Relaxed structures: amorphous SiO2/HfO2 with an oxide layer of 50% Nb and 50% Te

Each slab has the added oxide between SiO2 below and HfO2 above. Learned potentials melted, quenched and relaxed it. DFT then relaxed only its middle, for up to 12 steps.

A slab (Hf24Nb4O114Si24Te4), relaxed in r2SCAN:
170
Lattice="10.5 0 0 0 10.5 0 0 0 30" pbc="T T F"
O 7.487 4.775 5.25
O 4.785 4.361 5.359
O 6.222 2.207 5.522
O 2.153 3.563 5.719
O 9.976 4.324 5.683
O 9.567 6.902 5.715
Si 6.265 3.812 5.808
O 1.538 8.068 5.935
O 0.274 1.742 6.009
Si 8.825 5.439 6.013
O 9.984 9.557 6.104
O 6.051 10.086 6.082
O 8.296 1.01 6.176
Si 3.409 4.463 6.242
Si 0.625 3.317 6.253
O 2.889 5.972 6.264
O 4.306 8.141 6.339
Si 6.728 1.001 6.506
Si 10.488 8.053 6.453
Si 9.77 0.587 6.597
Si 2.859 7.511 6.704
Si 5.507 8.925 7.085
O 6.395 3.799 7.429
O 8.242 5.737 7.499
O 6.797 7.999 7.523
O 0.604 3.731 7.808
O 3.838 4.085 7.776
O 6.477 1.127 8.134
O 0.049 7.833 8.105
O 9.853 0.628 8.203
Si 7.15 6.618 8.316
O 2.609 7.785 8.287
Si 5.287 4.387 8.438
O 4.895 9.647 8.404
O 5.663 5.964 8.504
Si 1.281 8.262 9.076
O 1.462 9.868 9.205
Si 5.957 0.078 9.271
Si 0.383 0.528 9.433
Si 0.478 3.368 9.365
O 1.173 1.924 9.653
O 9.438 3.217 9.834
O 7.771 6.677 9.823
O 7.389 9.945 9.751
O 5.274 3.827 9.948
O 1.106 4.556 10.242
O 0.965 7.682 10.543
O 9.887 0.139 10.626
O 5.293 0.556 10.661
Si 8.3 0.141 10.902
O 3.395 5.358 11.115
O 7.832 1.695 11.171
Si 8.687 3.071 11.261
Si 4.857 4.709 11.255
Si 7.43 6.034 11.281
O 7.952 4.491 11.491
O 5.836 5.942 11.465
Si 1.931 4.882 11.58
O 3.288 0.318 12.114
Si 4.929 0.133 12.21
Si 0.936 7.612 12.169
O 8.141 9.74 12.203
O 2.117 3.48 12.412
O 7.953 7.009 12.421
O 9.718 2.865 12.535
O 4.934 3.68 12.516
O 1.217 6.033 12.468
O 2.084 8.583 12.752
O 5.385 9.2 12.788
O 0.764 0.457 12.853
O 10.114 8.13 12.928
Si 8.512 8.4 13.028
Si 2.196 10.148 13.105
O 5.473 1.048 13.463
Te 3.597 2.837 13.549
Te 0.215 1.966 13.878
O 7.868 8.763 14.451
O 2.612 10.481 14.602
O 3.38 4.242 14.708
Hf 6.08 9.732 14.657
O 9.366 1.145 14.822
O 5.286 8.227 15.56
O 7.223 0.399 16.186
O 4.561 0.34 16.315
O 0.574 3.878 16.264
Nb 2.549 0.319 16.547
O 2.361 2.117 16.45
O 0.674 10.274 16.474
O 7.115 5.995 16.596
O 2.828 8.603 16.634
Hf 9.256 0.127 16.698
Hf 2.656 4.236 16.682
O 4.373 5.609 16.744
O 1.626 6.116 16.736
O 4.653 3.151 17.039
O 7.121 3.206 17.039
Te 9.43 4.029 17.093
O 8.789 8.666 17.106
Hf 5.884 1.473 17.223
Hf 4.579 7.587 17.252
Nb 5.896 4.606 17.459
O 9.47 2.046 17.576
Nb 7.722 7.376 17.842
Te 1.585 7.652 17.762
O 6.051 8.701 18.183
O 9.111 6.08 18.316
O 2.64 0.146 18.531
O 2.611 4.212 18.636
O 5.954 6.219 18.628
O 3.105 7.332 18.793
O 9.525 0.1 18.961
O 9.909 3.895 18.997
O 6.026 0.935 19.166
O 5.976 3.845 19.421
Nb 9.775 1.928 19.593
O 7.884 7.919 19.76
O 10.44 7.449 20.24
Hf 6.061 9.245 20.22
O 1.124 2.156 20.265
Hf 9.638 5.673 20.278
Hf 2.582 0.515 20.421
O 8.216 2.223 20.45
Hf 2.499 3.855 20.506
O 3.858 2.225 20.575
Hf 5.906 2.304 20.617
Hf 5.869 5.838 20.577
O 5.179 7.599 20.644
Hf 9.524 9.135 20.566
O 0.827 4.912 21.036
O 0.773 10.16 21.018
O 4.375 10.223 21.006
O 4.185 4.92 21.089
O 7.801 5.306 21.054
O 7.732 10.072 21.096
O 2.534 3.579 22.694
O 6.036 3.575 22.692
O 9.531 3.577 22.691
O 2.538 8.829 22.698
O 6.032 8.827 22.692
O 9.533 8.826 22.695
O 2.534 0.856 22.89
O 6.032 0.855 22.891
O 9.533 0.853 22.888
O 2.535 6.107 22.888
O 6.034 6.104 22.886
O 9.534 6.106 22.889
Hf 0.783 4.994 23.176
Hf 4.284 4.992 23.175
Hf 7.783 4.992 23.175
Hf 0.783 10.243 23.179
Hf 4.283 10.241 23.18
Hf 7.782 10.242 23.176
Hf 2.534 2.329 24.279
Hf 6.033 2.329 24.279
Hf 9.532 2.33 24.276
Hf 2.536 7.578 24.28
Hf 6.034 7.579 24.276
Hf 9.534 7.579 24.279
O 0.781 3.626 24.65
O 0.783 1.184 24.703
O 4.282 1.183 24.705
O 7.784 1.184 24.701
O 4.285 3.624 24.65
O 7.784 3.626 24.653
O 0.785 6.433 24.703
O 4.285 6.431 24.701
O 7.784 6.433 24.701
O 0.783 8.874 24.654
O 4.287 8.874 24.656
O 7.781 8.875 24.651

A slab (Hf24Nb4O114Si24Te4), relaxed in r2SCAN:
170
Lattice="10.5 0 0 0 10.5 0 0 0 30" pbc="T T F"
O 8.751 1.072 5.248
O 0.899 1.515 5.364
O 9.747 3.645 5.455
O 7.981 8.925 5.525
O 6.188 0.344 5.725
O 9.071 6.394 5.732
O 3.649 1.097 5.779
Si 9.928 2.061 5.835
Si 7.746 10.481 5.965
O 7.373 4.471 6.104
Si 8.949 4.845 6.237
Si 2.13 1.106 6.363
Si 8.864 7.868 6.407
O 10.311 8.581 6.486
Si 5.07 1.144 6.578
O 5.533 2.681 6.744
O 1.906 10.106 6.939
Si 6.373 3.944 7.254
O 9.815 1.931 7.464
O 2.064 2.247 7.496
O 8.029 0.079 7.571
O 5.334 5.141 7.595
Si 0.784 9.171 7.623
O 9.45 4.824 7.794
O 8.181 7.773 7.892
O 4.922 0.519 8.078
O 1.421 7.861 8.308
Si 9.256 0.728 8.403
O 7.304 3.575 8.548
O 10.433 10.126 8.635
O 3.167 4.187 8.745
Si 4.35 5.271 8.864
O 3.718 6.763 8.943
Si 2.384 2.801 8.96
Si 8.526 4.509 9.1
Si 2.28 7.259 9.516
Si 8.065 7.473 9.475
Si 4.608 0.851 9.628
O 7.929 5.891 9.642
O 3.238 1.688 9.745
O 8.729 1.227 9.826
O 1.081 3.013 9.85
O 5.249 4.941 10.149
O 5.742 1.761 10.337
O 1.656 5.982 10.312
O 6.759 8.003 10.312
O 9.359 8.075 10.282
O 9.299 3.957 10.387
O 4.45 10.029 10.546
O 2.304 8.414 10.639
Si 0.134 3.379 11.092
Si 8.831 1.203 11.447
Si 5.09 4.926 11.749
Si 9.335 8.649 11.816
Si 5.959 2.007 11.934
O 10.151 2.045 11.875
Si 2.01 5.524 11.851
Si 6.592 7.675 11.918
O 8.88 10.18 11.919
O 3.496 4.931 12.037
O 0.883 4.39 12.124
O 7.534 1.803 12.185
Si 1.918 8.391 12.218
Si 4.49 9.909 12.17
O 5.627 3.528 12.337
O 5.919 6.232 12.266
O 0.331 8.679 12.441
O 8.118 7.799 12.544
O 5.603 8.793 12.55
O 5.005 0.886 12.723
O 2.041 6.863 12.774
O 3.035 9.449 12.793
O 10.323 1.229 15.076
O 2.975 1.761 15.117
O 8.138 2.774 15.181
O 5.536 2.903 15.193
O 6.462 5.424 15.241
O 6.64 0.411 15.262
O 0.634 3.809 15.622
Nb 8.425 0.83 15.739
Nb 4.813 1.193 15.666
Nb 1.26 2.053 15.873
Te 6.08 7.228 15.928
O 9.227 9.568 16.043
O 4.174 9.808 16.018
O 1.418 8.55 16.078
Te 6.959 3.823 16.226
Te 10.17 7.964 16.498
O 8.764 4.891 16.671
O 7.575 7.479 16.951
O 1.583 0.559 17.246
O 0.996 5.988 17.317
O 4.827 6.858 17.253
Hf 2.749 9.433 17.26
O 8.235 1.291 17.433
O 4.833 1.535 17.409
Nb 10.389 4.441 17.388
O 0.995 2.813 17.728
O 10.441 8.249 18.382
O 2.967 8.046 18.842
O 9.365 3.282 18.886
O 3.125 0.072 19.13
Hf 1.456 1.462 19.232
O 6.477 2.774 19.236
O 3.007 5.48 19.249
O 6.416 5.48 19.154
O 10.163 5.51 19.247
O 6.522 0.246 19.307
O 3.132 2.645 19.277
Hf 1.319 6.688 19.328
Te 7.97 6.781 19.319
O 6.424 7.934 19.329
O 10.038 0.561 19.357
Hf 4.667 6.746 19.39
Hf 4.847 1.579 19.546
Hf 8.198 1.633 19.509
O 1.096 3.01 20.643
O 8.44 8.308 20.605
Hf 2.962 4.096 20.732
Hf 9.936 4.145 20.718
O 1.157 8.273 20.706
Hf 2.961 9.346 20.746
Hf 6.484 9.427 20.743
Hf 10.048 9.587 20.708
Hf 6.457 4.133 20.751
O 4.621 8.227 20.865
O 1.364 0.301 21.138
O 4.762 3.01 21.072
O 8.233 3.01 21.107
O 4.755 5.545 21.141
O 8.148 5.646 21.055
O 4.732 0.259 21.184
O 8.244 0.265 21.2
O 1.286 5.55 21.178
O 2.993 4.416 22.839
O 6.495 4.418 22.836
O 10.001 4.424 22.841
O 2.995 9.668 22.834
O 6.499 9.667 22.835
O 9.994 9.673 22.836
O 2.996 1.694 23.031
O 6.498 1.694 23.03
O 9.997 1.701 23.027
O 2.996 6.943 23.033
O 6.498 6.944 23.031
O 9.998 6.949 23.03
Hf 1.244 0.583 23.317
Hf 4.746 0.581 23.318
Hf 8.248 0.582 23.32
Hf 1.246 5.831 23.325
Hf 4.746 5.83 23.322
Hf 8.249 5.832 23.321
Hf 2.996 3.166 24.422
Hf 6.497 3.165 24.42
Hf 9.998 3.167 24.422
Hf 2.998 8.417 24.419
Hf 6.499 8.417 24.419
Hf 9.998 8.419 24.42
O 1.245 2.017 24.846
O 4.747 2.017 24.844
O 8.249 2.018 24.848
O 1.247 4.46 24.801
O 4.745 4.458 24.794
O 8.244 4.459 24.792
O 1.247 7.271 24.849
O 4.747 7.268 24.845
O 8.248 7.268 24.847
O 1.245 9.711 24.789
O 4.746 9.709 24.791
O 8.245 9.71 24.795

A slab (Hf24Nb4O114Si24Te4), relaxed in r2SCAN:
170
Lattice="10.5 0 0 0 10.5 0 0 0 31" pbc="T T F"
O 8.5 3.417 5.307
O 6.526 1.433 5.825
Si 7.221 2.867 6.226
O 3.839 0.305 6.395
O 5.876 3.805 6.439
Si 9.366 3.855 6.696
Si 5.399 0.698 6.792
O 9.153 5.465 6.849
O 0.466 3.497 6.916
O 6.089 9.77 7.059
O 1.533 9.385 7.246
Si 2.679 0.043 7.543
O 3.312 3.668 7.54
O 8.234 2.994 7.579
O 7.688 7.738 7.637
O 1.906 1.447 7.775
Si 1.785 3.06 7.841
Si 4.943 3.433 7.75
O 5.182 1.82 7.982
Si 8.811 6.591 7.97
O 10.291 7.312 8.162
Si 6.584 8.789 8.227
Si 1.046 8.331 8.425
O 5.242 8.067 8.849
O 5.672 4.279 8.93
O 2.461 7.602 8.868
O 3.459 9.999 8.889
O 8.081 5.749 9.167
O 1.367 3.552 9.338
O 7.314 9.8 9.275
Si 3.756 8.474 9.42
O 0.505 9.265 9.639
Si 6.911 4.837 9.847
O 7.673 3.606 10.58
Si 7.581 9.853 10.844
Si 1.211 3.343 10.928
O 6.283 5.773 11.016
O 3.712 8.386 11.048
O 8.652 8.644 11.048
Si 10.279 8.681 10.975
O 10.188 2.816 11.139
O 0.22 7.13 11.179
O 8.263 0.68 11.467
O 2.248 2.278 11.531
O 6.107 9.804 11.507
Si 8.851 3.531 11.673
O 1.323 4.79 11.698
O 9.284 5.051 12.146
O 0.322 9.686 12.063
Si 0.219 5.875 12.184
O 4.264 1.087 12.649
Si 6.143 6.05 12.592
Si 3.878 8.048 12.641
O 4.694 6.667 12.81
Si 5.431 10.482 12.836
Si 8.191 1.124 13.043
Si 2.785 1.717 12.986
O 8.334 2.744 12.999
O 7.358 6.952 13.308
O 2.458 7.844 13.343
O 6.449 4.708 13.521
O 4.682 9.199 13.474
O 1.712 0.629 13.585
O 6.731 0.639 13.608
Si 0.36 10.253 13.561
O 0.373 6.415 13.713
O 9.475 0.564 13.839
O 2.826 2.885 14.061
Si 1.285 7.616 14.438
Te 7.967 5.498 14.479
O 0.387 8.964 14.52
Te 1.107 3.53 15.072
O 2.247 4.944 15.416
O 7.066 5.995 15.99
O 1.724 7.387 15.957
O 10.215 4.522 16.274
O 1.522 2.449 16.53
O 4.448 6.525 16.492
O 8.005 1.154 16.564
O 0.008 0.405 16.752
Te 6.037 1.466 16.781
O 6.371 3.366 16.887
Nb 2.699 6.047 17.041
O 4.072 1.867 17.088
Nb 5.662 5.185 17.202
Si 9.291 1.207 17.501
O 3.945 4.366 17.597
Nb 2.817 2.746 18.031
O 1.65 4.514 18.129
O 9.443 2.669 18.166
Nb 10.191 4.439 18.233
Te 0.697 9.889 18.333
O 1.946 0.767 18.641
O 6.068 1.001 18.562
O 9.231 5.908 18.58
O 2.45 6.88 18.631
O 6.05 5.884 18.749
O 9.435 0.21 18.855
O 3.298 2.537 19.833
O 0.047 4.459 20.246
O 0.764 9.843 20.391
O 7.637 2.099 20.544
O 7.557 7.365 20.535
O 4.211 7.562 20.498
Hf 5.973 0.826 20.616
O 4.089 5.027 20.551
O 0.568 7.104 20.632
O 7.563 10.089 20.611
O 4.085 10.421 20.59
O 0.479 1.913 20.668
O 7.515 4.859 20.662
Hf 2.521 6.406 20.709
Hf 9.219 6.147 20.807
Hf 2.269 0.928 20.858
Hf 5.854 6.229 20.881
Hf 9.223 0.943 20.953
O 5.543 2.436 21.818
Hf 0.477 3.496 22.033
Hf 7.469 3.497 22.049
Hf 3.948 3.677 22.023
Hf 4.138 8.914 22.039
Hf 0.577 8.62 22.087
Hf 7.566 8.724 22.081
O 2.365 2.415 22.262
O 2.164 4.973 22.322
O 9.302 7.624 22.321
O 2.419 7.702 22.261
O 9.242 2.409 22.409
O 5.819 7.664 22.381
O 5.757 4.909 22.531
O 9.355 4.939 22.501
O 9.405 10.144 22.479
O 2.26 10.187 22.495
O 5.837 10.22 22.479
O 0.548 3.805 24.164
O 4.045 3.797 24.165
O 7.542 3.801 24.168
O 4.047 9.049 24.157
O 0.546 9.055 24.165
O 7.546 9.053 24.161
O 0.548 1.081 24.351
O 4.048 1.076 24.359
O 7.548 1.08 24.354
O 0.545 6.332 24.362
O 4.046 6.323 24.353
O 7.548 6.328 24.355
Hf 2.293 5.213 24.647
Hf 5.796 5.208 24.646
Hf 9.297 5.215 24.649
Hf 2.297 10.463 24.643
Hf 5.798 10.462 24.643
Hf 9.298 10.464 24.643
Hf 0.548 2.548 25.745
Hf 4.047 2.546 25.75
Hf 7.548 2.546 25.749
Hf 0.547 7.802 25.75
Hf 4.048 7.796 25.74
Hf 7.547 7.799 25.744
O 2.293 3.84 26.122
O 5.792 3.841 26.125
O 9.299 3.84 26.119
O 2.299 9.092 26.116
O 5.796 9.091 26.115
O 9.296 9.093 26.117
O 2.295 1.398 26.172
O 5.8 1.399 26.171
O 9.298 1.398 26.171
O 2.299 6.651 26.173
O 5.797 6.65 26.167
O 9.294 6.652 26.178

A slab (Hf24Nb4O114Si24Te4), relaxed in r2SCAN:
170
Lattice="10.5 0 0 0 10.5 0 0 0 30" pbc="T T F"
O 8.848 3.365 5.343
O 1.021 2.878 5.363
O 9.662 0.844 5.493
O 3.728 3.622 5.528
O 1.872 5.429 5.55
O 8.934 8.699 5.49
O 8.555 5.945 5.572
O 5.6 1.878 5.831
O 6.349 4.383 5.825
Si 10.038 2.383 5.883
Si 2.183 3.877 5.958
Si 7.954 4.515 6.089
O 3.03 7.819 6.177
Si 8.817 10.15 6.225
Si 5.149 3.364 6.277
Si 9.135 7.288 6.292
O 4.617 9.996 6.345
O 7.244 10.468 6.342
Si 1.817 6.752 6.505
O 0.26 7.228 6.469
Si 5.798 0.552 6.722
Si 4.233 8.568 7.012
O 5.679 7.827 7.207
O 10.024 2.492 7.511
O 2.139 3.711 7.579
O 8.171 4.303 7.704
O 8.223 7.359 7.651
O 9.385 9.998 7.726
O 4.959 3.397 7.904
O 2.187 6.271 8.016
O 5.723 0.973 8.304
Si 6.803 7.678 8.376
Si 9.48 3.697 8.453
O 3.749 8.803 8.526
O 1.15 9.013 8.524
O 0.044 4.913 8.555
Si 1.66 4.864 8.612
Si 10.202 9.527 9.008
Si 5.327 2.348 9.113
O 6.447 6.322 9.241
O 6.86 8.959 9.313
Si 2.496 9.006 9.5
O 10.259 0.426 9.898
O 9.246 3.002 9.871
O 3.924 2.461 10.066
O 2.191 4.564 10.059
O 9.614 8.463 10.061
O 6.484 2.63 10.191
O 2.705 10.438 10.252
Si 9.716 1.701 10.729
Si 5.837 6.055 10.72
O 2.531 7.882 10.712
Si 3.44 3.886 10.804
O 4.621 4.986 10.752
Si 6.324 8.955 10.845
O 5.44 10.262 10.995
O 5.45 7.599 11.149
O 8.381 1.272 11.586
O 0.433 2.271 11.628
Si 9.118 8.358 11.599
Nb 3.805 0.488 11.729
O 6.923 5.412 11.732
O 7.625 8.947 11.783
O 9.132 6.766 11.872
Te 6.895 2.378 12.203
O 2.76 3.56 12.229
Si 2.974 7.893 12.286
O 5.032 1.832 12.392
Si 1.581 2.522 12.736
O 10.021 9.098 12.719
O 3.65 9.34 12.651
Si 8.095 5.883 12.755
O 2.395 1.129 12.891
O 3.847 6.71 13.006
O 1.662 7.758 13.224
O 8.882 4.634 13.398
O 7.005 1.197 13.813
O 7.329 6.818 13.853
Si 0.341 8.375 13.936
O 0.921 3.074 14.091
Te 0.248 4.98 14.222
O 10.038 7.137 14.588
Nb 3.575 6.654 14.935
O 0.819 9.489 15.018
O 2.073 5.77 15.259
Te 7.804 7.383 15.619
Te 2.532 10.186 15.634
Nb 6.752 1.434 15.659
O 4.766 5.568 15.716
O 3.401 8.472 15.66
O 6.006 7.995 15.816
O 10.086 4.591 15.882
O 5.84 2.991 15.984
O 4.976 0.371 16.138
O 8.406 2.208 16.067
O 7.478 5.759 16.389
O 7.4 10.371 16.784
Hf 5.88 4.643 17.178
Hf 5.602 9.33 17.218
Hf 9.498 3.314 17.354
O 2.07 10.094 17.395
O 1.183 2.911 17.535
O 7.564 3.877 18.09
O 4.224 3.848 18.24
O 9.569 8.897 18.533
O 9.389 1.553 18.58
O 4.352 8.643 18.623
Hf 8.196 10.308 18.693
Nb 2.506 3.048 18.775
O 5.606 5.957 18.791
O 6.876 8.698 18.775
O 9.78 4.726 18.863
O 3.405 1.361 18.965
O 6.418 0.76 19.247
Hf 2.741 9.692 19.322
O 2.344 4.972 19.555
O 1.719 8.042 19.67
Hf 7.769 4.659 19.98
O 1.147 2.924 20.238
Hf 4.468 4.902 20.175
Hf 5.726 7.732 20.158
Hf 10.437 8.534 20.232
O 1.071 10.477 20.231
Hf 5.031 1.538 20.337
O 6.161 3.56 20.337
Hf 10.284 1.468 20.392
Hf 0.486 4.959 20.384
O 7.102 6.459 20.706
O 9.002 10.278 20.743
O 3.719 3.115 20.843
O 9.826 6.628 20.75
O 4.063 10.247 20.835
O 9.104 3.33 20.869
O 4.083 6.736 20.861
O 10.417 1.45 22.456
O 5.17 1.453 22.476
O 10.418 4.945 22.46
O 5.168 4.951 22.475
O 5.17 8.447 22.474
O 10.418 8.45 22.458
O 7.889 8.446 22.65
O 2.642 1.449 22.663
O 7.889 1.446 22.659
O 2.643 4.945 22.665
O 7.888 4.947 22.653
O 2.644 8.45 22.664
Hf 9.007 3.197 22.938
Hf 9.008 6.697 22.938
Hf 9.006 10.196 22.937
Hf 3.76 3.197 22.961
Hf 3.761 6.698 22.958
Hf 3.758 10.2 22.957
Hf 1.165 1.446 24.046
Hf 1.169 4.944 24.048
Hf 1.169 8.448 24.045
Hf 6.425 1.445 24.057
Hf 6.425 4.946 24.054
Hf 6.427 8.444 24.053
O 5.131 3.201 24.434
O 10.375 3.196 24.413
O 5.129 6.698 24.434
O 10.376 6.698 24.412
O 5.129 10.2 24.429
O 10.373 10.202 24.411
O 2.317 3.194 24.482
O 7.573 3.198 24.471
O 2.316 6.697 24.474
O 7.574 6.697 24.469
O 2.315 10.197 24.478
O 7.573 10.191 24.471

A slab (Hf24Nb4O114Si24Te4), relaxed in r2SCAN:
170
Lattice="10.5 0 0 0 10.5 0 0 0 30" pbc="T T F"
O 0.058 4.29 5.181
O 0.013 8.662 5.173
O 9.067 2.102 5.289
O 8.322 10.027 5.252
O 1.52 6.485 5.423
O 8.272 7.332 5.447
O 2.605 4.09 5.546
O 2.578 8.879 5.513
O 6.614 1.457 5.57
O 8.034 4.657 5.643
Si 9.26 3.594 5.85
Si 9.034 8.709 5.822
Si 8.101 0.973 5.925
Si 1.323 4.971 5.92
Si 1.286 8.006 5.901
O 4.821 10.1 5.936
O 4.25 2.17 6.03
O 4.728 7.453 6.067
Si 5.319 1.043 6.426
O 4.949 4.838 6.368
Si 8.076 6.075 6.45
Si 3.943 8.838 6.363
Si 3.852 3.66 6.458
Si 5.199 6.271 7.073
O 6.773 6.34 7.334
O 9.126 8.83 7.447
O 8.233 0.871 7.548
O 9.481 3.463 7.467
O 1.112 4.947 7.548
O 9.29 6.03 7.531
O 1.049 8.034 7.514
O 3.565 8.89 7.942
O 5.707 0.946 8.016
O 3.523 3.583 8.018
Si 10.117 4.784 8.171
Si 10.39 8.672 8.449
O 4.507 6.543 8.52
Si 7.152 0.854 8.767
O 1.491 1.993 8.795
O 0.344 10.112 9.136
Si 2.978 2.547 9.208
Si 3.881 7.891 9.154
O 3.79 1.205 9.653
O 7.193 2.208 9.663
O 10.065 7.738 9.694
Si 0.607 1.077 9.787
O 10.071 4.794 9.766
O 7.422 10.141 9.809
O 4.952 8.751 10.044
O 9.717 1.853 10.063
O 2.649 7.539 10.125
O 2.683 3.342 10.639
Si 8.349 2.268 10.79
Te 4.612 10.31 11.111
O 1.369 1.125 11.252
Si 9.452 4.936 11.26
Si 9.888 7.809 11.295
O 8.307 3.771 11.391
Si 7.699 10.033 11.449
O 8.996 6.464 11.575
Si 2.497 7.854 11.73
O 8.99 9.095 11.722
O 8.041 1.096 11.897
Si 2.267 2.347 11.875
O 3.113 9.41 11.935
O 0.871 7.846 11.99
O 6.337 9.546 12.149
O 0.026 4.616 12.362
O 3.68 1.815 12.568
O 3.396 6.889 12.64
Te 5.224 5.868 12.896
O 1.614 2.983 13.195
O 4.144 4.33 13.192
Si 4.32 2.796 13.73
Si 0.625 4.137 13.785
O 5.821 2.259 13.947
O 6.654 4.918 13.877
O 1.333 5.471 14.397
Te 7.666 2.594 14.476
O 5.26 6.74 14.614
O 10.077 3.499 14.83
O 3.521 2.618 15.121
Te 4.688 8.848 15.144
O 0.679 8.492 15.386
O 7.536 1.17 15.644
Nb 0.751 6.618 15.844
O 7.629 3.894 15.945
Nb 6.299 5.405 15.891
O 3.238 7.943 15.873
O 3.643 10.393 15.889
O 9.535 6.112 16.045
O 4.981 4.473 16.466
O 5.828 8.711 16.558
Nb 3.69 1.709 16.755
Hf 1.882 9.3 16.768
Hf 9.637 4.078 16.89
O 1.054 4.727 16.983
O 1.962 0.905 17.252
O 6.899 6.472 17.307
O 8.283 9.383 17.331
O 9.131 2.267 17.538
O 1.478 7.391 17.455
O 5.308 1.39 17.584
Hf 7.624 0.845 17.742
Nb 7.135 8.239 18.19
O 3.323 2.88 18.251
O 0.774 9.52 18.625
O 9.118 4.679 18.73
O 3.322 6.038 18.7
Hf 1.994 4.468 18.819
O 6.373 9.849 18.88
O 3.329 9.246 19.001
O 7.061 2.392 19.078
Hf 1.61 1.093 19.297
O 0.627 2.846 19.292
O 8.913 0.59 19.382
O 0.779 5.904 19.444
Hf 1.944 7.689 19.429
O 8.602 7.78 19.476
Hf 5.082 2.31 19.707
Hf 8.901 2.786 19.79
O 5.665 7.561 19.805
Hf 4.479 5.897 20.321
Hf 9.493 6.07 20.345
Hf 4.864 9.438 20.332
Hf 9.814 9.522 20.253
O 3.194 1.437 20.383
O 5.473 4.11 20.446
O 2.802 4.487 20.728
O 5.744 0.801 20.796
O 0.472 7.909 20.843
O 0.786 0.236 20.875
O 8.236 4.462 20.994
O 3.097 7.265 21.087
O 8.65 1.909 21.694
O 0.776 2.463 22.022
O 0.388 5.588 22.021
O 3.693 9.867 21.963
O 8.736 6.737 22.135
O 8.908 9.568 22.191
O 5.319 5.951 22.251
O 6.224 9.326 22.333
Hf 2.113 0.775 22.532
Hf 1.827 4.12 22.497
Hf 6.811 4.433 22.518
Hf 7.253 0.671 22.6
O 6.116 2.511 22.673
Hf 1.719 7.382 22.754
O 1.261 9.351 22.869
O 3.14 2.671 23.024
Hf 7.391 7.855 23.28
Hf 9.811 2.356 23.443
O 2.755 5.577 23.503
O 8.444 3.852 23.564
Hf 9.599 5.664 23.66
Hf 4.599 9.491 23.735
Hf 9.984 9.635 23.901
O 7.321 5.927 23.966
O 3.302 7.905 23.962
O 8.633 0.813 24.108
O 0.631 0.907 24.053
Hf 4.726 2.262 24.106
O 0.407 4.045 24.085
Hf 4.609 6.164 24.066
O 0.182 7.324 24.146
O 5.917 0.572 24.226
O 3.404 0.554 24.265
O 5.688 7.877 24.499
O 5.056 4.212 24.581
O 8.45 8.613 24.673
